Relaxed structures from a DFT study of interstitial La at the Lomer edge dislocation in Si (Fd-3m)

They can include metastable forms and reference structures, such as a clean host or a free molecule. Learned potentials proposed many of the starting structures, and made any amorphous part.

The defect in the dipole's cell (LaSi560, charge -1), relaxed in r2SCAN:
561
Lattice="19.118 -19.3038 -1.9265 19.1181 19.3038 1.9234 0 0 15.3992" pbc="T T T"
Si 19.21 -17.247 -0.002
Si 21.226 -15.864 -0.003
Si 17.404 -15.835 -0.003
Si 15.895 -11.683 -0.001
Si 19.635 -11.738 -0.003
Si 23.478 -11.733 -0.004
Si 12.127 -11.555 -0.001
Si 25.458 -10.369 -0.004
Si 10.193 -10.291 -0.001
Si 14.053 -10.293 -0.002
Si 17.787 -10.321 -0.002
Si 21.56 -10.346 -0.004
Si 8.282 -6.472 -0.002
Si 12.123 -6.471 -0.002
Si 15.833 -6.308 -0.003
Si 19.535 -6.197 -0.005
Si 23.393 -6.176 -0.007
Si 31.33 -6.106 -0.036
Si 27.365 -6.042 0.01
Si 10.202 -5.237 -0.002
Si 6.5 -5.022 -0.002
Si 13.905 -5.02 -0.002
Si 17.584 -4.811 -0.002
Si 21.391 -4.8 -0.001
Si 33.374 -4.767 -0.016
Si 25.282 -4.746 -0.002
Si 29.404 -4.674 -0.036
Si 9.012 -1.243 -0.003
Si 11.394 -1.24 -0.001
Si 5.424 -0.762 -0.002
Si 14.978 -0.761 -0.003
Si 1.557 -0.707 -0.003
Si 18.827 -0.706 -0.005
Si 22.671 -0.67 -0.007
Si 35.928 -0.672 -0.007
Si 32.007 -0.556 -0.005
Si 26.456 -0.47 -0.024
Si 18.865 -18.589 1.925
Si 17.587 -14.483 1.924
Si 21.404 -14.494 1.923
Si 19.54 -13.105 1.922
Si 23.405 -13.134 1.922
Si 15.827 -12.997 1.923
Si 10.198 -9.01 1.924
Si 14.056 -9.008 1.923
Si 17.789 -8.984 1.923
Si 21.559 -8.956 1.922
Si 25.455 -8.935 1.922
Si 29.322 -8.934 1.922
Si 8.266 -7.746 1.924
Si 12.131 -7.745 1.923
Si 15.9 -7.621 1.923
Si 19.635 -7.563 1.922
Si 23.478 -7.571 1.922
Si 27.387 -7.494 1.922
Si 10.201 -3.992 1.924
Si 6.6 -3.722 1.924
Si 13.803 -3.72 1.923
Si 17.362 -3.458 1.922
Si 21.128 -3.434 1.922
Si 24.937 -3.383 1.922
Si 29.652 -3.392 1.924
Si 33.664 -3.404 1.923
Si 8.517 -2.475 1.923
Si 11.885 -2.475 1.924
Si 5.009 -2.096 1.924
Si 15.393 -2.094 1.923
Si 19.155 -2.047 1.923
Si 22.944 -2.026 1.923
Si 31.821 -2.013 1.922
Si 35.674 -2.031 1.922
Si 26.597 -1.8 1.922
La 29.126 -0.618 1.922
Si 7.95 1.897 1.923
Si 12.447 1.898 1.924
Si 3.949 2.024 1.924
Si 16.431 2.031 1.924
Si 20.272 2.065 1.924
Si 24.032 2.14 1.923
Si 34.539 2.109 1.921
Si 27.603 2.514 1.922
Si 30.986 2.483 1.923
Si 10.201 3.113 1.923
Si 6.054 3.344 1.923
Si 14.339 3.347 1.924
Si 18.273 3.443 1.924
Si 22.066 3.491 1.924
Si 25.658 3.734 1.923
Si 32.927 3.718 1.923
Si 29.306 4.008 1.923
Si 8.264 7.482 1.923
Si 12.132 7.479 1.923
Si 16.035 7.565 1.924
Si 19.865 7.573 1.923
Si 23.606 7.627 1.923
Si 27.378 7.75 1.923
Si 10.202 8.923 1.923
Si 14.063 8.923 1.922
Si 17.947 8.961 1.923
Si 21.716 8.987 1.923
Si 25.452 9.011 1.923
Si 23.692 12.994 1.921
Si 16.141 13.119 1.916
Si 19.993 13.105 1.921
Si 18.135 14.494 1.921
Si 21.942 14.489 1.923
Si 21.226 -15.864 3.848
Si 17.402 -15.838 3.849
Si 15.896 -11.682 3.848
Si 19.636 -11.738 3.848
Si 23.478 -11.732 3.847
Si 25.458 -10.368 3.847
Si 10.194 -10.29 3.85
Si 14.054 -10.292 3.849
Si 17.787 -10.321 3.848
Si 21.56 -10.346 3.847
Si 8.282 -6.471 3.849
Si 12.123 -6.47 3.849
Si 15.833 -6.307 3.849
Si 19.534 -6.198 3.848
Si 27.365 -6.042 3.834
Si 10.202 -5.237 3.849
Si 6.5 -5.021 3.849
Si 13.905 -5.02 3.849
Si 17.584 -4.811 3.847
Si 21.391 -4.8 3.845
Si 25.282 -4.746 3.846
Si 9.012 -1.243 3.849
Si 11.394 -1.24 3.85
Si 14.979 -0.761 3.849
Si 32.007 -0.556 3.849
Si 7.556 0.548 3.849
Si 12.847 0.552 3.849
Si 3.617 0.672 3.85
Si 34.127 0.779 3.847
Si 10.198 4.574 3.849
Si 6.179 4.742 3.848
Si 14.213 4.743 3.85
Si 33.011 5.022 3.848
Si 8.24 6.038 3.849
Si 12.158 6.039 3.849
Si 23.661 6.316 3.848
Si 27.381 6.476 3.85
Si 31.232 6.476 3.85
Si 17.958 10.347 3.85
Si 21.726 10.322 3.848
Si 25.46 10.296 3.848
Si 14.068 10.354 3.85
Si 16.043 11.729 3.85
Si 19.882 11.742 3.849
Si 23.616 11.683 3.847
Si 12.151 11.799 3.849
Si 22.153 15.843 3.848
Si 18.371 15.855 3.849
Si 20.355 17.252 3.847
Si 19.21 -17.247 3.85
Si 12.128 -11.553 3.852
Si 23.393 -6.175 3.85
Si 31.33 -6.107 3.882
Si 33.373 -4.767 3.862
Si 29.404 -4.675 3.883
Si 5.424 -0.762 3.85
Si 1.557 -0.707 3.852
Si 18.827 -0.706 3.851
Si 22.671 -0.67 3.854
Si 35.928 -0.671 3.851
Si 26.457 -0.471 3.868
Si 16.777 0.685 3.85
Si 20.627 0.728 3.85
Si 24.411 0.852 3.882
Si 28.02 1.315 3.917
Si 30.513 1.275 3.895
Si 18.097 4.808 3.85
Si 21.895 4.836 3.853
Si 25.593 5.032 3.852
Si 29.307 5.249 3.852
Si 16.105 6.17 3.85
Si 19.951 6.212 3.85
Si 29.312 -3.119 5.745
Si 27.026 -1.879 5.739
Si 18.857 -18.593 5.773
Si 17.588 -14.484 5.775
Si 21.404 -14.494 5.773
Si 19.54 -13.105 5.773
Si 23.406 -13.134 5.772
Si 15.829 -12.996 5.773
Si 10.199 -9.009 5.775
Si 14.056 -9.007 5.774
Si 17.788 -8.985 5.774
Si 21.557 -8.958 5.773
Si 25.457 -8.931 5.771
Si 29.32 -8.929 5.773
Si 8.266 -7.745 5.775
Si 12.132 -7.745 5.774
Si 15.9 -7.62 5.774
Si 19.634 -7.565 5.773
Si 23.475 -7.573 5.773
Si 27.386 -7.48 5.767
Si 10.203 -3.99 5.774
Si 6.592 -3.72 5.774
Si 13.815 -3.717 5.774
Si 17.395 -3.456 5.772
Si 21.208 -3.433 5.771
Si 25.144 -3.34 5.764
Si 33.478 -3.348 5.773
Si 8.514 -2.476 5.774
Si 11.891 -2.475 5.774
Si 4.995 -2.096 5.774
Si 15.413 -2.095 5.773
Si 19.203 -2.051 5.772
Si 23.05 -2.021 5.771
Si 35.579 -2.023 5.774
Si 31.572 -1.907 5.771
Si 7.949 1.897 5.774
Si 12.447 1.898 5.775
Si 3.949 2.024 5.775
Si 16.431 2.03 5.776
Si 20.273 2.064 5.777
Si 24.023 2.143 5.81
Si 34.535 2.101 5.778
Si 30.994 2.489 5.825
Si 10.201 3.113 5.775
Si 6.054 3.345 5.774
Si 14.339 3.347 5.776
Si 18.273 3.441 5.776
Si 22.061 3.497 5.789
Si 25.652 3.737 5.783
Si 32.93 3.719 5.773
Si 29.302 4.004 5.778
Si 8.264 7.483 5.774
Si 12.132 7.48 5.775
Si 16.035 7.565 5.776
Si 19.866 7.572 5.777
Si 23.606 7.627 5.775
Si 27.378 7.751 5.775
Si 10.202 8.924 5.776
Si 14.063 8.924 5.778
Si 17.948 8.961 5.776
Si 21.717 8.988 5.774
Si 25.452 9.012 5.774
Si 23.692 12.995 5.773
Si 16.14 13.12 5.783
Si 19.993 13.106 5.776
Si 18.135 14.494 5.776
Si 21.942 14.489 5.773
Si 27.59 2.516 5.851
Si 19.207 -17.249 7.697
Si 21.224 -15.865 7.697
Si 17.397 -15.843 7.697
Si 15.897 -11.682 7.699
Si 19.636 -11.738 7.698
Si 23.48 -11.731 7.696
Si 12.13 -11.552 7.699
Si 25.459 -10.365 7.697
Si 10.196 -10.29 7.699
Si 14.055 -10.291 7.699
Si 17.788 -10.321 7.699
Si 21.561 -10.345 7.698
Si 8.28 -6.469 7.699
Si 12.123 -6.469 7.698
Si 15.836 -6.306 7.698
Si 19.54 -6.196 7.696
Si 23.401 -6.168 7.694
Si 27.35 -6.038 7.692
Si 31.276 -6.045 7.694
Si 10.201 -5.236 7.699
Si 6.496 -5.021 7.699
Si 13.907 -5.019 7.698
Si 17.59 -4.812 7.697
Si 21.402 -4.802 7.695
Si 25.292 -4.738 7.692
Si 33.337 -4.745 7.698
Si 29.312 -4.572 7.69
Si 9.013 -1.243 7.698
Si 11.396 -1.241 7.699
Si 5.42 -0.764 7.7
Si 14.986 -0.763 7.698
Si 1.549 -0.709 7.7
Si 18.845 -0.712 7.698
Si 22.702 -0.68 7.699
Si 35.912 -0.67 7.699
Si 26.632 -0.559 7.691
Si 31.968 -0.554 7.697
Si 7.554 0.546 7.699
Si 12.852 0.55 7.699
Si 3.612 0.67 7.699
Si 16.786 0.681 7.699
Si 20.647 0.718 7.697
Si 24.495 0.773 7.7
Si 34.103 0.762 7.697
Si 28.105 1.218 7.719
Si 30.488 1.218 7.716
Si 10.198 4.575 7.7
Si 6.179 4.742 7.699
Si 14.212 4.743 7.701
Si 18.096 4.808 7.701
Si 21.893 4.838 7.712
Si 25.59 5.037 7.707
Si 33.016 5.022 7.7
Si 29.309 5.248 7.706
Si 8.24 6.038 7.699
Si 12.158 6.039 7.701
Si 16.104 6.169 7.702
Si 19.949 6.213 7.706
Si 23.659 6.318 7.702
Si 27.382 6.476 7.7
Si 31.235 6.474 7.699
Si 14.079 10.34 7.716
Si 17.959 10.347 7.703
Si 21.727 10.323 7.699
Si 25.46 10.297 7.698
Si 16.045 11.725 7.707
Si 19.883 11.741 7.701
Si 23.616 11.683 7.698
Si 12.168 11.777 7.723
Si 22.127 15.846 7.699
Si 18.304 15.868 7.699
Si 20.318 17.252 7.698
Si 18.857 -18.593 9.621
Si 17.587 -14.484 9.62
Si 21.404 -14.494 9.621
Si 19.539 -13.106 9.621
Si 23.406 -13.134 9.621
Si 15.829 -12.997 9.623
Si 10.199 -9.008 9.623
Si 14.057 -9.006 9.623
Si 17.789 -8.983 9.623
Si 21.561 -8.953 9.622
Si 25.456 -8.929 9.622
Si 29.313 -8.923 9.622
Si 8.265 -7.745 9.624
Si 12.132 -7.744 9.623
Si 15.902 -7.619 9.623
Si 19.637 -7.562 9.622
Si 23.48 -7.566 9.622
Si 27.383 -7.478 9.622
Si 10.203 -3.99 9.623
Si 6.591 -3.719 9.623
Si 13.817 -3.717 9.623
Si 17.399 -3.457 9.622
Si 21.216 -3.435 9.622
Si 25.156 -3.347 9.622
Si 33.466 -3.347 9.623
Si 29.306 -3.115 9.623
Si 8.514 -2.476 9.623
Si 11.892 -2.476 9.624
Si 4.993 -2.097 9.624
Si 15.416 -2.096 9.623
Si 19.209 -2.053 9.623
Si 23.062 -2.028 9.623
Si 35.571 -2.024 9.622
Si 27.051 -1.903 9.622
Si 31.565 -1.905 9.622
Si 7.949 1.896 9.623
Si 12.45 1.896 9.623
Si 3.947 2.023 9.623
Si 16.438 2.027 9.623
Si 20.286 2.056 9.622
Si 24.072 2.104 9.623
Si 34.528 2.098 9.621
Si 27.605 2.478 9.622
Si 30.995 2.474 9.623
Si 10.202 3.111 9.623
Si 6.053 3.344 9.623
Si 14.343 3.345 9.624
Si 18.282 3.436 9.623
Si 22.09 3.467 9.623
Si 25.678 3.719 9.622
Si 32.923 3.713 9.622
Si 29.302 3.985 9.622
Si 8.263 7.484 9.624
Si 12.13 7.481 9.626
Si 16.037 7.561 9.631
Si 19.861 7.579 9.625
Si 23.604 7.634 9.623
Si 27.379 7.753 9.623
Si 10.199 8.928 9.625
Si 14.066 8.917 9.636
Si 17.944 8.963 9.628
Si 21.714 8.991 9.624
Si 25.453 9.014 9.623
Si 23.686 12.997 9.623
Si 16.113 13.135 9.625
Si 19.98 13.11 9.624
Si 18.115 14.497 9.624
Si 21.932 14.49 9.623
Si 19.21 -17.247 11.545
Si 21.226 -15.864 11.545
Si 17.401 -15.838 11.545
Si 15.896 -11.683 11.548
Si 19.635 -11.739 11.545
Si 23.479 -11.731 11.545
Si 12.128 -11.553 11.545
Si 25.459 -10.365 11.546
Si 10.194 -10.291 11.547
Si 14.054 -10.293 11.547
Si 17.787 -10.322 11.547
Si 21.56 -10.346 11.544
Si 8.28 -6.47 11.549
Si 12.123 -6.469 11.548
Si 15.836 -6.306 11.548
Si 19.539 -6.196 11.547
Si 23.4 -6.168 11.548
Si 10.201 -5.236 11.548
Si 6.496 -5.021 11.548
Si 13.907 -5.02 11.548
Si 17.59 -4.812 11.547
Si 21.401 -4.802 11.548
Si 33.336 -4.745 11.548
Si 9.013 -1.243 11.547
Si 11.396 -1.24 11.548
Si 5.42 -0.764 11.549
Si 14.986 -0.763 11.547
Si 1.549 -0.709 11.548
Si 18.845 -0.712 11.547
Si 22.702 -0.679 11.546
Si 35.913 -0.67 11.545
Si 31.968 -0.554 11.547
Si 7.554 0.546 11.548
Si 12.852 0.55 11.548
Si 3.612 0.67 11.548
Si 16.787 0.681 11.548
Si 20.647 0.718 11.548
Si 24.495 0.773 11.545
Si 34.103 0.762 11.544
Si 28.105 1.218 11.524
Si 30.488 1.218 11.53
Si 10.197 4.573 11.548
Si 6.179 4.742 11.547
Si 14.213 4.742 11.548
Si 18.101 4.803 11.547
Si 21.894 4.837 11.535
Si 25.591 5.035 11.537
Si 33.016 5.021 11.544
Si 29.309 5.247 11.538
Si 8.239 6.037 11.548
Si 12.156 6.037 11.548
Si 16.111 6.159 11.549
Si 19.951 6.21 11.542
Si 23.66 6.317 11.543
Si 27.382 6.475 11.545
Si 31.235 6.473 11.545
Si 21.722 10.325 11.548
Si 25.458 10.298 11.548
Si 14.056 10.368 11.549
Si 17.95 10.354 11.55
Si 16.033 11.737 11.55
Si 19.876 11.745 11.549
Si 23.613 11.684 11.547
Si 12.133 11.822 11.549
Si 22.124 15.846 11.548
Si 18.297 15.868 11.549
Si 20.313 17.251 11.547
Si 27.35 -6.038 11.552
Si 31.276 -6.045 11.552
Si 25.292 -4.738 11.552
Si 29.312 -4.572 11.555
Si 26.632 -0.558 11.553
Si 24.023 2.143 13.436
Si 27.59 2.516 13.392
Si 30.994 2.49 13.421
Si 18.865 -18.589 13.47
Si 17.587 -14.483 13.47
Si 21.404 -14.494 13.471
Si 19.54 -13.105 13.471
Si 23.405 -13.134 13.47
Si 15.827 -12.997 13.473
Si 10.198 -9.01 13.473
Si 14.055 -9.009 13.472
Si 17.787 -8.985 13.472
Si 21.557 -8.958 13.469
Si 25.457 -8.931 13.472
Si 29.32 -8.93 13.471
Si 8.266 -7.746 13.473
Si 12.131 -7.746 13.472
Si 15.899 -7.622 13.472
Si 19.634 -7.565 13.471
Si 23.475 -7.574 13.469
Si 27.386 -7.481 13.477
Si 10.203 -3.99 13.473
Si 6.592 -3.72 13.473
Si 13.815 -3.717 13.473
Si 17.395 -3.456 13.472
Si 21.208 -3.432 13.472
Si 25.144 -3.34 13.479
Si 33.478 -3.347 13.474
Si 29.312 -3.119 13.501
Si 8.514 -2.476 13.472
Si 11.891 -2.475 13.473
Si 4.995 -2.096 13.473
Si 15.413 -2.095 13.472
Si 19.203 -2.05 13.473
Si 23.05 -2.021 13.475
Si 35.579 -2.023 13.469
Si 27.025 -1.879 13.505
Si 31.572 -1.907 13.474
Si 7.949 1.897 13.472
Si 12.447 1.897 13.472
Si 3.949 2.024 13.472
Si 16.431 2.03 13.471
Si 20.274 2.062 13.47
Si 34.536 2.101 13.463
Si 10.201 3.112 13.472
Si 6.054 3.344 13.472
Si 14.339 3.346 13.473
Si 18.275 3.439 13.473
Si 22.061 3.496 13.458
Si 25.652 3.736 13.462
Si 32.931 3.718 13.471
Si 29.302 4.004 13.467
Si 8.263 7.483 13.471
Si 12.13 7.481 13.471
Si 16.038 7.56 13.467
Si 19.867 7.571 13.469
Si 23.607 7.627 13.47
Si 27.378 7.751 13.469
Si 10.199 8.927 13.472
Si 14.067 8.917 13.462
Si 17.949 8.958 13.469
Si 21.717 8.986 13.471
Si 25.452 9.011 13.471
Si 23.686 12.997 13.472
Si 16.112 13.136 13.474
Si 19.98 13.111 13.473
Si 18.114 14.497 13.473
Si 21.932 14.489 13.473
Si 28.02 1.315 15.328
Si 7.556 0.547 15.397
Si 12.847 0.552 15.397
Si 3.616 0.672 15.397
Si 16.776 0.685 15.396
Si 20.628 0.727 15.397
Si 34.127 0.779 15.395
Si 24.411 0.852 15.364
Si 30.514 1.276 15.35
Si 10.198 4.574 15.397
Si 6.179 4.742 15.397
Si 14.213 4.743 15.398
Si 18.096 4.808 15.397
Si 21.895 4.835 15.393
Si 25.594 5.031 15.393
Si 33.011 5.021 15.396
Si 29.307 5.249 15.392
Si 8.24 6.038 15.397
Si 12.158 6.039 15.397
Si 16.104 6.17 15.397
Si 19.951 6.212 15.396
Si 23.661 6.315 15.396
Si 27.381 6.476 15.395
Si 31.233 6.476 15.394
Si 14.079 10.339 15.382
Si 17.961 10.345 15.394
Si 21.727 10.32 15.395
Si 25.46 10.295 15.396
Si 16.046 11.723 15.39
Si 19.884 11.74 15.395
Si 23.616 11.682 15.396
Si 12.168 11.777 15.376
Si 22.127 15.846 15.397
Si 18.304 15.867 15.398
Si 20.318 17.252 15.396
